Relaxed point defects in Te2SeO7 (Pmn21)

Each is one defect in a periodic cell, named by the atoms that it adds and removes. Nearby atoms may have rearranged, and its site needn't be the most stable one. Unless it was free, the lattice is the bulk crystal's, which may come from another functional.

Co in place of one Te atom (CoO56Se8Te15, atomic moments summing to 1 μB), loosely relaxed in r2SCAN+rVV10:
80
Lattice="8.5759 -7.3708 0 -8.5759 -7.3708 0 0 -7.3708 -9.5357" pbc="T T T"
Te 6.97 -13.648 -9.476
Te 1.763 -13.421 -9.492
Co -6.883 -13.361 -9.313
O 4.309 -12.224 -9.243
O -0.017 -13.9 -8.868
O -8.494 -14.075 -8.719
O -4.249 -16.909 -8.597
O 1.393 -19.059 -8.515
O -1.351 -19.002 -8.466
O 4.113 -17.608 -8.544
O -1.379 -11.528 -8.412
O 1.356 -11.554 -8.288
O -2.53 -14.054 -7.955
O 2.436 -14.142 -7.879
O -6.064 -13.948 -7.861
O 6.211 -14.163 -7.814
Se 0.022 -18.775 -7.554
Se -0.051 -11.332 -7.418
Te 2.524 -16.04 -7.168
Te -2.537 -15.903 -7.178
Te 2.508 -8.445 -7.21
O 0.113 -17.22 -7.071
Te -2.474 -8.676 -7.102
O -0.067 -9.795 -6.842
O 4.302 -15.542 -6.614
O -4.292 -15.381 -6.535
O 0.034 -5.091 -6.282
O -0.097 -12.465 -6.199
O 2.89 -10.413 -6.053
O 5.644 -10.406 -6.039
O -5.648 -10.51 -5.942
O -2.889 -10.506 -5.864
O 1.863 -15.355 -5.534
O -1.778 -15.271 -5.548
O -1.835 -7.994 -5.462
O 1.829 -7.87 -5.535
Se 4.257 -10.657 -5.135
Se -4.295 -10.684 -4.971
Te 1.827 -13.47 -4.836
Te -1.744 -6.097 -4.753
Te 1.806 -6.026 -4.747
Te -1.679 -13.55 -4.563
O 4.28 -12.207 -4.61
O -4.305 -12.181 -4.325
O 0.125 -14.054 -4.103
O 0.037 -6.549 -4.131
O 4.259 -9.544 -3.894
O -4.319 -9.467 -3.835
O 1.414 -11.599 -3.635
O -1.368 -4.175 -3.624
O 1.372 -4.117 -3.604
O 2.701 -14.049 -3.263
O -1.25 -11.898 -3.133
O -2.419 -6.748 -3.119
O 2.524 -6.682 -3.122
O -2.292 -14.407 -2.979
Se -0.004 -3.938 -2.683
Se 0.231 -11.512 -2.459
Te -2.487 -8.626 -2.356
Te 2.457 -8.563 -2.385
Te 5.981 -8.829 -2.211
Te -6.008 -8.36 -2.244
O -0.06 -2.425 -2.068
O 0.084 -9.992 -1.891
O 4.227 -8.201 -1.658
O -4.193 -8.032 -1.669
O 0.008 -5.11 -1.499
O 0.517 -12.719 -1.303
O 5.306 -10.96 -1.274
O 2.623 -10.42 -1.28
O -2.931 -10.461 -1.223
O -5.674 -10.4 -1.14
O -1.707 -7.944 -0.76
O 1.748 -7.876 -0.767
O -6.671 -7.586 -0.677
O 6.641 -8.208 -0.537
Se 3.892 -11.065 -0.412
Se -4.288 -10.692 -0.267
O -5.074 -5.315 -0.28
Te -1.753 -6.079 -0.041

Fe in place of one Te atom (FeO56Se8Te15, charge -2, atomic moments summing to 3.8 μB), loosely relaxed in r2SCAN+rVV10:
80
Lattice="8.5759 -7.3708 0 -8.5759 -7.3708 0 0 -7.3708 -9.5357" pbc="T T T"
Te 1.797 -13.473 -9.496
O -4.314 -12.33 -9.301
O 4.282 -12.233 -9.312
Fe -7.358 -13.806 -9.186
O 0.008 -13.955 -8.908
O 4.249 -17.011 -8.67
O 1.274 -19.197 -8.591
O -4.195 -16.943 -8.631
O -1.421 -19.02 -8.401
O 1.375 -11.564 -8.386
O -1.349 -11.539 -8.419
O -0.391 -6.916 -8.331
O 5.674 -14.225 -8.043
O -2.451 -14.099 -7.932
O 2.445 -14.114 -7.842
Se 0.011 -18.764 -7.589
O -6.381 -14.13 -7.642
Se 0.002 -11.334 -7.456
O 0.1 -17.172 -7.198
Te -2.594 -8.574 -7.206
Te -2.474 -15.92 -7.087
Te 2.528 -8.563 -7.098
Te 2.47 -15.982 -7.035
O 0.022 -9.814 -6.863
O -4.257 -15.437 -6.504
O 4.254 -15.573 -6.411
O -0.018 -12.497 -6.27
O 0.052 -4.95 -6.213
O -5.693 -10.578 -5.975
O -2.949 -10.579 -5.959
O 2.996 -10.613 -6.028
O 5.728 -10.517 -5.987
O -1.844 -7.881 -5.586
O -1.801 -15.26 -5.466
O 1.801 -15.305 -5.425
O 1.948 -8.054 -5.339
Se 4.347 -10.783 -5.09
Se -4.316 -10.767 -5.036
Te -1.732 -6.051 -4.817
Te 1.809 -6.128 -4.767
Te 1.772 -13.318 -4.655
Te -1.729 -13.334 -4.589
O 4.388 -12.312 -4.494
O -4.324 -12.292 -4.419
O 0.021 -6.585 -4.195
O 0.036 -13.917 -4.043
O 4.302 -9.643 -3.885
O -4.336 -9.614 -3.847
O 1.352 -11.523 -3.684
O -1.324 -4.158 -3.618
O 1.412 -4.178 -3.623
O -1.331 -11.591 -3.52
O -2.392 -6.722 -3.17
O 2.411 -6.716 -3.058
O -2.382 -14.134 -2.989
O 2.517 -13.965 -3.027
Se 0.051 -3.961 -2.692
O 0.032 -9.54 -2.558
Se 0.071 -11.222 -2.528
Te 6.044 -8.7 -2.384
Te -2.475 -8.604 -2.445
Te 2.507 -8.615 -2.385
Te -6.026 -8.419 -2.223
O 0.029 -2.45 -2.068
O 4.298 -8.132 -1.771
O -4.192 -8.038 -1.765
O 0.04 -5.134 -1.513
O 5.579 -10.575 -1.299
O -2.883 -10.486 -1.268
O 2.862 -10.543 -1.252
O -5.621 -10.412 -1.217
O 0.189 -13.463 -0.984
O -1.745 -7.947 -0.807
O 6.728 -8.144 -0.699
O 1.856 -7.976 -0.714
O -6.417 -7.798 -0.498
Se 4.226 -10.806 -0.32
Se -4.245 -10.693 -0.312
Te 6.836 -6.279 -0.005
Te -1.751 -6.092 -0.039

Fe in place of one Te atom (FeO56Se8Te15, atomic moments summing to 3.8 μB), loosely relaxed in r2SCAN+rVV10:
80
Lattice="8.5759 -7.3708 0 -8.5759 -7.3708 0 0 -7.3708 -9.5357" pbc="T T T"
Te 6.891 -13.547 -9.506
Te 1.753 -13.417 -9.509
O 4.306 -12.231 -9.259
Fe -6.817 -13.415 -9.202
O -0.016 -13.928 -8.882
O 0.035 -21.362 -8.828
O 4.103 -17.514 -8.55
O -4.211 -16.926 -8.593
O 1.39 -19.048 -8.492
O -1.355 -18.962 -8.444
O -1.419 -11.562 -8.403
O 1.321 -11.54 -8.329
O -2.51 -14.149 -7.955
O 2.422 -14.098 -7.871
O 6.192 -14.132 -7.833
O -6.132 -14.051 -7.576
Se 0.024 -18.767 -7.53
Se -0.077 -11.34 -7.438
Te -2.47 -16.003 -7.162
Te 2.492 -15.992 -7.161
Te -2.516 -8.652 -7.123
O 0.113 -17.211 -7.046
Te 2.585 -8.509 -7.034
O -0.101 -9.819 -6.831
O 4.275 -15.498 -6.606
O -4.179 -15.491 -6.432
O 0.042 -5.097 -6.281
O -0.081 -12.505 -6.241
O -5.704 -10.489 -5.961
O 3 -10.536 -5.999
O 5.748 -10.513 -5.987
O -2.951 -10.483 -5.894
O -1.657 -15.335 -5.567
O 1.826 -15.32 -5.527
O -1.859 -7.983 -5.484
O 1.987 -8.002 -5.292
Se 4.364 -10.745 -5.073
Se -4.352 -10.675 -4.998
Te 1.798 -13.419 -4.828
Te -1.728 -6.086 -4.755
Te -1.705 -13.548 -4.691
Te 1.837 -6.08 -4.708
O 4.381 -12.285 -4.513
O -4.345 -12.178 -4.361
O 0.083 -13.983 -4.104
O 0.044 -6.594 -4.145
O 4.34 -9.612 -3.852
O -4.376 -9.47 -3.845
O 1.363 -11.564 -3.701
O -1.349 -4.176 -3.615
O 1.385 -4.146 -3.586
O -1.353 -11.729 -3.46
O 2.628 -14.036 -3.228
O -2.351 -14.35 -3.067
O -2.387 -6.754 -3.116
O 2.484 -6.659 -3.016
Se 0.012 -3.943 -2.67
Se 0.077 -11.422 -2.631
Te -2.47 -8.642 -2.399
Te 2.474 -8.573 -2.358
Te 6.01 -8.761 -2.258
Te -5.986 -8.371 -2.253
O 0.002 -9.863 -2.128
O -0.029 -2.431 -2.053
O 4.257 -8.201 -1.655
O -4.177 -8.033 -1.702
O -0.007 -5.122 -1.49
O 0.241 -12.538 -1.424
O 5.326 -10.961 -1.253
O 2.632 -10.467 -1.293
O -2.918 -10.483 -1.242
O -5.66 -10.381 -1.137
O -1.699 -7.977 -0.788
O 1.793 -7.919 -0.712
O 6.687 -8.097 -0.605
O -6.528 -7.545 -0.64
Se 3.919 -11.024 -0.393
Se -4.271 -10.692 -0.273
O -5.03 -5.28 -0.149
Te -1.764 -6.128 -0.037

Fe in place of one Te atom (FeO56Se8Te15, charge +2, atomic moments summing to 1.9 μB), loosely relaxed in r2SCAN+rVV10:
80
Lattice="8.5759 -7.3708 0 -8.5759 -7.3708 0 0 -7.3708 -9.5357" pbc="T T T"
Te -1.705 -13.312 -9.462
Fe -7.234 -13.685 -9.403
O -4.378 -12.446 -9.343
O 4.181 -12.12 -9.063
O 0.039 -13.864 -8.811
O 8.366 -14.178 -8.743
O 4.3 -17.144 -8.6
O 1.318 -19.375 -8.54
O -4.751 -16.738 -8.515
O -1.024 -11.082 -8.464
O -1.414 -19.113 -8.435
O 1.666 -11.69 -8.37
O -6.238 -14.361 -8
O 2.524 -14.243 -7.928
O 5.914 -14.21 -7.919
O -2.337 -13.911 -7.745
Se -0.004 -18.917 -7.568
Se 0.357 -11.064 -7.584
O 0.813 -9.369 -7.548
O 0.136 -17.348 -7.163
Te 2.529 -16.099 -7.159
Te -2.483 -15.775 -7.119
Te -2.559 -8.69 -7.137
Te 2.592 -8.594 -7.055
O 4.275 -15.6 -6.473
O -4.262 -15.331 -6.458
O 0.002 -5.195 -6.261
O 2.902 -10.37 -6.175
O 0.133 -11.68 -6.094
O 5.646 -10.461 -6.144
O -5.659 -10.58 -5.888
O -2.904 -10.536 -5.879
O 1.785 -15.356 -5.573
O -1.803 -15.289 -5.452
O -1.788 -8.003 -5.536
O 1.849 -8.011 -5.436
Se 4.31 -10.709 -5.208
Se -4.283 -10.741 -4.958
Te 1.79 -13.473 -4.895
O 4.16 -12.273 -4.801
Te -1.758 -6.16 -4.792
Te 1.766 -6.112 -4.657
Te -1.739 -13.421 -4.564
O -4.244 -12.237 -4.292
O 0.072 -13.968 -4.172
O -0.019 -6.639 -4.11
O 4.242 -9.655 -3.951
O -4.301 -9.534 -3.785
O -1.396 -4.239 -3.637
O 1.343 -4.239 -3.587
O 1.453 -11.675 -3.49
O 2.672 -14.109 -3.353
O -1.276 -11.793 -3.189
O -2.513 -6.788 -3.152
O -2.401 -14.225 -3.013
O 2.384 -6.814 -3.018
Se -0.048 -4.001 -2.682
Te -6.075 -8.475 -2.451
Se 0.199 -11.58 -2.406
Te 6.004 -8.778 -2.325
Te 2.453 -8.727 -2.329
Te -2.602 -8.542 -2.258
O -0.056 -2.471 -2.111
O 0.134 -10.123 -1.692
O 4.229 -8.226 -1.749
O -4.361 -8.02 -1.691
O -0.03 -5.163 -1.485
O 0.242 -12.902 -1.323
O 5.584 -10.656 -1.258
O 2.851 -10.577 -1.197
O -5.767 -10.459 -1.231
O -6.837 -7.674 -0.899
O -3.051 -10.228 -0.805
O 1.748 -8.077 -0.688
O 6.642 -8.125 -0.667
O -1.909 -7.74 -0.656
Se 4.221 -10.895 -0.299
Se -4.523 -10.631 -0.162
Te 1.82 -6.205 -0.018
Te 6.682 -6.234 -0.007

Fe in place of one Te atom (FeO56Se8Te15, charge +4, atomic moments summing to 2 μB), loosely relaxed in r2SCAN+rVV10:
80
Lattice="8.5759 -7.3708 0 -8.5759 -7.3708 0 0 -7.3708 -9.5357" pbc="T T T"
Te 6.606 -13.513 -9.52
Fe -7.293 -13.807 -9.409
Te -1.717 -13.256 -9.426
O -4.323 -12.364 -9.191
O 4.226 -12.167 -9.082
O 0.021 -13.897 -8.827
O 1.411 -19.456 -8.658
O 8.31 -14.146 -8.693
O -1.294 -18.948 -8.5
O 4.131 -17.036 -8.549
O -4.764 -16.797 -8.496
O -0.992 -11.14 -8.435
O 1.709 -11.785 -8.32
O -6.331 -14.436 -8.021
O 2.514 -14.385 -8.021
O 5.933 -14.102 -7.854
Se 0.141 -18.857 -7.678
O -2.321 -13.863 -7.702
Se 0.397 -11.14 -7.559
O 0.859 -9.437 -7.56
O 0.48 -17.248 -7.432
Te 2.57 -16.132 -7.118
Te -2.49 -15.732 -7.126
Te -2.557 -8.619 -7.102
Te 2.609 -8.659 -7.039
O -4.282 -15.296 -6.503
O 4.275 -15.544 -6.424
O 0.084 -5.002 -6.296
O 5.661 -10.441 -6.172
O 0.156 -11.732 -6.052
O 2.922 -10.389 -6.128
O -5.675 -10.542 -5.979
O -2.915 -10.501 -5.9
O 1.729 -15.393 -5.605
O -1.781 -7.975 -5.514
O 1.82 -8.011 -5.485
O -1.846 -15.292 -5.43
Se 4.366 -10.704 -5.186
Se -4.293 -10.713 -4.996
Te 1.773 -13.483 -4.865
O 4.22 -12.263 -4.754
Te -1.768 -6.111 -4.751
Te 1.768 -6.095 -4.683
Te -1.75 -13.437 -4.583
O -4.313 -12.212 -4.364
O 0.052 -13.994 -4.177
O -0.013 -6.603 -4.135
O 4.295 -9.622 -3.948
O -4.357 -9.519 -3.816
O -1.402 -4.229 -3.595
O 1.356 -4.231 -3.589
O 1.47 -11.748 -3.475
O 2.644 -14.197 -3.351
O -1.272 -11.811 -3.171
O -2.52 -6.761 -3.126
O 2.387 -6.835 -3.061
O -2.443 -14.206 -3.017
Se -0.03 -4 -2.666
Te -6.065 -8.57 -2.481
Se 0.204 -11.631 -2.396
Te 2.435 -8.747 -2.397
Te 5.968 -8.731 -2.295
Te -2.605 -8.51 -2.203
O -0.045 -2.479 -2.075
O 4.18 -8.215 -1.743
O -4.4 -8.061 -1.68
O 0.192 -10.199 -1.646
O -0.009 -5.182 -1.482
O 0.247 -13 -1.351
O 2.866 -10.612 -1.22
O -5.783 -10.511 -1.217
O 5.602 -10.535 -1.077
O -6.904 -7.777 -0.893
O -3.055 -10.253 -0.827
O 1.646 -8.103 -0.787
O 6.546 -8 -0.624
O -2.003 -7.709 -0.589
Se 4.182 -10.853 -0.241
Se -4.518 -10.67 -0.168
Te 1.76 -6.264 -0.088

Fe in place of one Te atom (FeO56Se8Te15, charge -4, atomic moments summing to 3.8 μB), loosely relaxed in r2SCAN+rVV10:
80
Lattice="8.5759 -7.3708 0 -8.5759 -7.3708 0 0 -7.3708 -9.5357" pbc="T T T"
Te 7.023 -13.585 -9.523
Te -1.741 -13.348 -9.439
Te 1.758 -13.311 -9.359
O 4.374 -12.289 -9.257
Fe -7.095 -13.591 -9.208
O -0.005 -13.927 -8.854
O 4.09 -17.373 -8.61
O -4.195 -16.994 -8.624
O -1.356 -11.555 -8.451
O 1.355 -19.004 -8.424
O -1.365 -18.929 -8.405
O -0.158 -6.737 -8.359
O 1.33 -11.557 -8.303
O 5.901 -14.138 -7.974
O -2.445 -14.065 -7.827
O 2.414 -14.087 -7.766
O -6.216 -14.042 -7.615
O -0.043 -9.392 -7.644
Se 0.015 -18.676 -7.508
Se -0.062 -11.046 -7.365
Te -2.579 -8.564 -7.251
O 0.036 -17.095 -7.054
Te -2.46 -15.973 -7.106
Te 2.454 -16.018 -7.065
Te 2.56 -8.494 -7.137
O -4.215 -15.463 -6.483
O 4.243 -15.534 -6.516
O 0.008 -4.895 -6.163
O 0.009 -13.259 -6.003
O -2.95 -10.581 -6.007
O 3.013 -10.6 -6.038
O -5.688 -10.527 -5.992
O 5.729 -10.504 -6.027
O -1.835 -7.957 -5.607
O -1.733 -15.422 -5.452
O 1.795 -15.423 -5.41
O 1.948 -8.028 -5.373
Se 4.353 -10.753 -5.084
Se -4.301 -10.744 -5.054
Te -1.531 -13.495 -4.752
Te 1.631 -13.438 -4.783
Te -1.74 -6.088 -4.816
Te 1.823 -6.104 -4.772
O -4.386 -12.266 -4.463
O 4.463 -12.269 -4.486
O 0.025 -6.6 -4.204
O -4.296 -9.585 -3.879
O 4.321 -9.589 -3.906
O 1.315 -11.53 -3.828
O 0.065 -14.049 -3.736
O -1.307 -11.589 -3.669
O -1.357 -4.191 -3.619
O 1.372 -4.161 -3.629
O -2.401 -6.753 -3.184
O 2.582 -14.014 -3.056
O 2.457 -6.647 -3.079
O -2.41 -14.259 -3.009
Se 0.059 -11.203 -2.678
O 0.042 -9.502 -2.69
Se 0.015 -3.967 -2.69
Te -2.433 -8.604 -2.353
Te 6.022 -8.637 -2.312
Te 2.462 -8.548 -2.317
Te -6.01 -8.344 -2.219
O -0.014 -2.465 -2.06
O -4.169 -8.074 -1.696
O 4.269 -8.172 -1.631
O 0.01 -5.151 -1.518
O 5.322 -10.89 -1.27
O 2.619 -10.474 -1.291
O -5.58 -10.538 -1.207
O -2.836 -10.527 -1.226
O 0.426 -13.211 -0.969
O -1.714 -7.91 -0.758
O 1.807 -7.871 -0.697
O 6.784 -8.106 -0.625
O -6.425 -7.784 -0.47
Se 3.935 -11.006 -0.382
Se -4.219 -10.758 -0.3
O -4.947 -5.213 -0.025

Fe in place of one Te atom (FeO56Se8Te15, charge -3, atomic moments summing to 4.8 μB), loosely relaxed in r2SCAN+rVV10:
80
Lattice="8.5759 -7.3708 0 -8.5759 -7.3708 0 0 -7.3708 -9.5357" pbc="T T T"
Te 6.87 -13.512 -9.522
Te -1.759 -13.369 -9.383
Te 1.736 -13.298 -9.35
Fe -6.847 -13.397 -9.252
O 4.314 -12.244 -9.171
O -0.012 -13.955 -8.858
O -0.064 -21.316 -8.8
O 4.146 -17.366 -8.61
O -4.243 -16.929 -8.616
O -1.396 -18.901 -8.42
O 1.365 -18.915 -8.436
O -1.375 -11.588 -8.369
O 1.307 -11.567 -8.251
O 6.03 -14.081 -7.88
O -2.456 -14.101 -7.775
O 2.411 -14.109 -7.776
O -6.156 -14.062 -7.62
O -0.092 -9.396 -7.602
Se -0.003 -18.709 -7.519
Se -0.077 -11.058 -7.307
Te 2.487 -16.062 -7.162
Te -2.538 -8.58 -7.233
Te -2.487 -16.03 -7.106
Te 2.555 -8.496 -7.093
O 0.016 -17.17 -6.95
O 4.246 -15.535 -6.575
O -4.214 -15.502 -6.435
O -0.004 -5.06 -6.274
O -0.02 -13.352 -6.083
O -2.899 -10.558 -6
O 2.98 -10.597 -5.996
O -5.648 -10.525 -6.024
O 5.701 -10.527 -6.023
O -1.842 -7.976 -5.573
O 1.791 -15.461 -5.504
O -1.74 -15.481 -5.435
O 1.931 -8.012 -5.341
Se 4.333 -10.763 -5.06
Se -4.27 -10.735 -5.069
Te 1.654 -13.547 -4.939
Te -1.506 -13.614 -4.783
Te -1.761 -6.103 -4.767
Te 1.806 -6.089 -4.742
O -4.35 -12.254 -4.478
O 4.448 -12.281 -4.473
O 0.018 -6.606 -4.161
O -4.27 -9.57 -3.897
O 4.316 -9.603 -3.876
O 0.133 -14.112 -3.807
O 1.385 -11.542 -3.724
O -1.365 -4.19 -3.618
O 1.352 -4.154 -3.623
O -1.274 -11.676 -3.465
O 2.704 -14.107 -3.311
O -2.41 -6.781 -3.137
O 2.47 -6.631 -3.056
O -2.341 -14.308 -3.021
Se -0.003 -3.958 -2.674
Se 0.14 -11.37 -2.632
Te 6.033 -8.664 -2.288
Te -2.462 -8.63 -2.29
Te 2.464 -8.526 -2.305
Te -6.027 -8.359 -2.348
O 0.07 -9.803 -2.118
O -0.033 -2.445 -2.064
O 4.259 -8.162 -1.663
O -4.209 -8.109 -1.701
O -0.011 -5.129 -1.495
O 0.292 -12.432 -1.368
O 2.696 -10.465 -1.311
O 5.4 -10.912 -1.247
O -2.924 -10.536 -1.208
O -5.673 -10.521 -1.145
O -6.581 -7.557 -0.77
O -1.781 -7.932 -0.686
O 1.839 -7.86 -0.672
O 6.664 -8.075 -0.581
Se 3.995 -10.976 -0.397
Se -4.299 -10.728 -0.263
O -4.921 -5.188 -0.033

Fe in place of one Te atom (FeO56Se8Te15, charge -1, atomic moments summing to 4.8 μB), loosely relaxed in r2SCAN+rVV10:
80
Lattice="8.5759 -7.3708 0 -8.5759 -7.3708 0 0 -7.3708 -9.5357" pbc="T T T"
Te 6.842 -13.568 -9.459
Te 1.756 -13.451 -9.507
Fe -6.883 -13.376 -9.278
O 4.304 -12.208 -9.228
O -0.014 -13.943 -8.869
O -0.07 -21.416 -8.784
O 4.131 -17.364 -8.599
O -4.218 -16.893 -8.615
O -1.39 -18.94 -8.418
O 1.355 -18.924 -8.439
O -1.398 -11.574 -8.404
O 1.335 -11.562 -8.351
O 2.434 -14.172 -7.89
O -2.506 -14.13 -7.918
O 5.976 -14.115 -7.855
O -6.142 -14.004 -7.658
Se -0.007 -18.714 -7.506
Se -0.048 -11.334 -7.443
Te 2.484 -16.064 -7.151
Te -2.501 -16.001 -7.109
Te -2.534 -8.628 -7.143
Te 2.542 -8.434 -7.121
O 0.011 -17.177 -6.934
O -0.073 -9.8 -6.88
O 4.252 -15.569 -6.553
O -4.234 -15.474 -6.438
O 0.002 -5.075 -6.263
O -0.05 -12.467 -6.227
O -5.662 -10.555 -5.963
O 2.954 -10.591 -6.034
O -2.899 -10.524 -5.963
O 5.697 -10.487 -5.978
O 1.824 -15.367 -5.521
O -1.753 -15.322 -5.487
O -1.854 -7.958 -5.514
O 1.91 -7.959 -5.373
Se 4.291 -10.758 -5.09
Se -4.278 -10.734 -5.036
Te 1.839 -13.464 -4.843
Te -1.752 -6.069 -4.75
Te 1.797 -6.062 -4.744
Te -1.682 -13.526 -4.618
O 4.378 -12.295 -4.522
O -4.265 -12.251 -4.429
O 0.121 -14.007 -4.1
O 0.023 -6.572 -4.137
O -4.28 -9.565 -3.864
O 4.263 -9.631 -3.867
O 1.41 -11.554 -3.741
O -1.366 -4.177 -3.592
O 1.364 -4.123 -3.583
O 2.672 -14.062 -3.255
O -1.264 -11.788 -3.284
O -2.406 -6.762 -3.12
O 2.476 -6.649 -3.068
O -2.328 -14.294 -3.004
Se 0.22 -11.47 -2.568
Se 0.001 -3.954 -2.649
Te -2.471 -8.656 -2.387
Te 2.456 -8.569 -2.414
Te -6.012 -8.433 -2.289
Te 5.994 -8.764 -2.25
O 0.108 -9.933 -2.014
O -0.06 -2.459 -1.995
O 4.227 -8.164 -1.716
O -4.182 -8.084 -1.737
O -0.001 -5.154 -1.492
O 0.499 -12.598 -1.395
O 5.408 -10.784 -1.253
O 2.7 -10.437 -1.34
O -2.922 -10.489 -1.244
O -5.664 -10.42 -1.152
O -1.72 -7.978 -0.768
O 1.761 -7.921 -0.764
O -6.539 -7.614 -0.728
O 6.607 -8.127 -0.576
Se 3.982 -10.949 -0.403
Se -4.278 -10.683 -0.272
O -4.906 -5.175 -0.124
Te -1.773 -6.13 -0.005

Fe in place of one Te atom (FeO56Se8Te15, charge +1, atomic moments summing to 2.8 μB), loosely relaxed in r2SCAN+rVV10:
80
Lattice="8.5759 -7.3708 0 -8.5759 -7.3708 0 0 -7.3708 -9.5357" pbc="T T T"
Te 6.887 -13.593 -9.489
Te 1.766 -13.406 -9.498
Fe -6.898 -13.428 -9.288
O 4.32 -12.241 -9.259
O -0.014 -13.887 -8.87
O 0.043 -21.415 -8.753
O -4.268 -16.94 -8.577
O 1.374 -19.064 -8.512
O -1.359 -19.002 -8.464
O 4.102 -17.633 -8.521
O -1.375 -11.507 -8.407
O 1.37 -11.551 -8.282
O -2.529 -14.04 -7.964
O 2.427 -14.129 -7.874
O 6.191 -14.144 -7.823
O -6.188 -14.002 -7.84
Se 0.013 -18.771 -7.546
Se -0.044 -11.325 -7.419
Te 2.508 -16.027 -7.183
Te -2.505 -15.882 -7.209
O 0.093 -17.209 -7.084
Te -2.497 -8.678 -7.101
Te 2.549 -8.615 -7.095
O -0.026 -9.791 -6.833
O 4.288 -15.527 -6.619
O -4.267 -15.395 -6.536
O 0.032 -5.092 -6.283
O -0.093 -12.465 -6.204
O 2.95 -10.418 -6.038
O 5.698 -10.428 -6.047
O -5.679 -10.5 -5.948
O -2.916 -10.476 -5.84
O -1.747 -15.261 -5.577
O 1.834 -15.353 -5.55
O -1.843 -7.981 -5.474
O 1.893 -7.918 -5.466
Se 4.348 -10.667 -5.108
Se -4.337 -10.664 -4.971
Te 1.814 -13.466 -4.863
Te -1.731 -6.091 -4.752
Te 1.819 -6.029 -4.72
Te -1.68 -13.526 -4.601
O 4.306 -12.212 -4.591
O -4.333 -12.154 -4.309
O 0.117 -14.036 -4.107
O 0.044 -6.568 -4.133
O 4.31 -9.533 -3.897
O -4.362 -9.437 -3.83
O 1.415 -11.606 -3.643
O -1.364 -4.169 -3.622
O 1.379 -4.131 -3.61
O 2.7 -14.081 -3.293
O -1.256 -11.884 -3.163
O -2.406 -6.75 -3.114
O 2.503 -6.671 -3.074
O -2.309 -14.401 -3.017
Se 0.003 -3.925 -2.688
Se 0.226 -11.506 -2.476
Te -2.47 -8.621 -2.351
Te 2.457 -8.563 -2.354
Te -5.969 -8.395 -2.291
Te 5.994 -8.798 -2.216
O -0.037 -2.404 -2.092
O 0.081 -9.98 -1.919
O -4.188 -8.036 -1.672
O 4.238 -8.206 -1.645
O 0.007 -5.089 -1.494
O 0.488 -12.708 -1.325
O 5.29 -11.004 -1.27
O 2.619 -10.436 -1.281
O -2.913 -10.453 -1.201
O -5.664 -10.408 -1.155
O -1.708 -7.927 -0.755
O 1.763 -7.893 -0.728
O -6.594 -7.56 -0.689
O 6.66 -8.146 -0.553
Se 3.885 -11.066 -0.403
Se -4.284 -10.701 -0.273
O -5.111 -5.328 -0.265
Te -1.74 -6.051 -0.051

Fe in place of one Te atom (FeO56Se8Te15, charge +3, atomic moments summing to 4.7 μB), loosely relaxed in r2SCAN+rVV10:
80
Lattice="8.5759 -7.3708 0 -8.5759 -7.3708 0 0 -7.3708 -9.5357" pbc="T T T"
Te 6.661 -13.552 -9.486
Fe -7.2 -13.723 -9.394
Te -1.723 -13.291 -9.442
O -4.391 -12.404 -9.264
O 4.193 -12.141 -9.068
O 0.007 -13.907 -8.809
O 8.271 -14.112 -8.678
O 1.453 -19.366 -8.565
O 4.091 -17.08 -8.559
O -4.743 -16.772 -8.496
O -1.287 -18.889 -8.447
O -0.988 -11.105 -8.439
O 1.692 -11.783 -8.319
O -6.233 -14.427 -7.98
O 2.459 -14.406 -7.958
O 5.756 -14.131 -7.911
O -2.362 -13.909 -7.735
Se 0.145 -18.83 -7.629
Se 0.391 -11.116 -7.554
O 0.882 -9.423 -7.558
O 0.46 -17.214 -7.322
Te -2.583 -8.588 -7.174
Te 2.543 -16.174 -7.057
Te -2.464 -15.78 -7.126
Te 2.632 -8.643 -7.033
O 4.269 -15.598 -6.401
O -4.229 -15.365 -6.437
O 0.08 -4.982 -6.247
O 0.148 -11.712 -6.053
O 5.677 -10.48 -6.144
O 2.935 -10.402 -6.145
O -5.661 -10.569 -5.936
O -2.895 -10.535 -5.912
O -1.759 -7.961 -5.596
O 1.757 -15.418 -5.525
O -1.772 -15.307 -5.457
O 1.87 -8.027 -5.439
Se 4.358 -10.737 -5.189
Se -4.248 -10.735 -4.981
Te 1.784 -13.47 -4.862
O 4.201 -12.304 -4.786
Te -1.762 -6.124 -4.791
Te 1.768 -6.103 -4.681
Te -1.742 -13.445 -4.587
O -4.285 -12.24 -4.354
O 0.063 -13.977 -4.165
O -0.018 -6.624 -4.152
O 4.283 -9.681 -3.934
O -4.313 -9.55 -3.799
O 1.464 -11.696 -3.569
O -1.414 -4.263 -3.58
O 1.342 -4.249 -3.587
O 2.634 -14.134 -3.314
O -1.281 -11.796 -3.235
O -2.542 -6.796 -3.191
O -2.435 -14.221 -3.031
O 2.366 -6.811 -3.036
Se -0.039 -4.025 -2.659
Se 0.202 -11.579 -2.472
Te 2.422 -8.729 -2.396
Te -6.093 -8.511 -2.431
Te 5.967 -8.738 -2.294
Te -2.614 -8.532 -2.246
O -0.052 -2.506 -2.07
O 0.16 -10.095 -1.815
O 4.179 -8.217 -1.755
O -4.385 -8.034 -1.682
O -0.014 -5.211 -1.476
O 0.312 -12.848 -1.366
O 2.828 -10.611 -1.254
O -5.79 -10.471 -1.214
O 5.566 -10.56 -1.089
O -6.946 -7.769 -0.904
O -3.065 -10.241 -0.824
O 1.659 -8.114 -0.765
O -1.953 -7.713 -0.653
O 6.568 -8.033 -0.641
Se 4.138 -10.873 -0.268
Se -4.529 -10.654 -0.162
Te 1.768 -6.284 -0.042
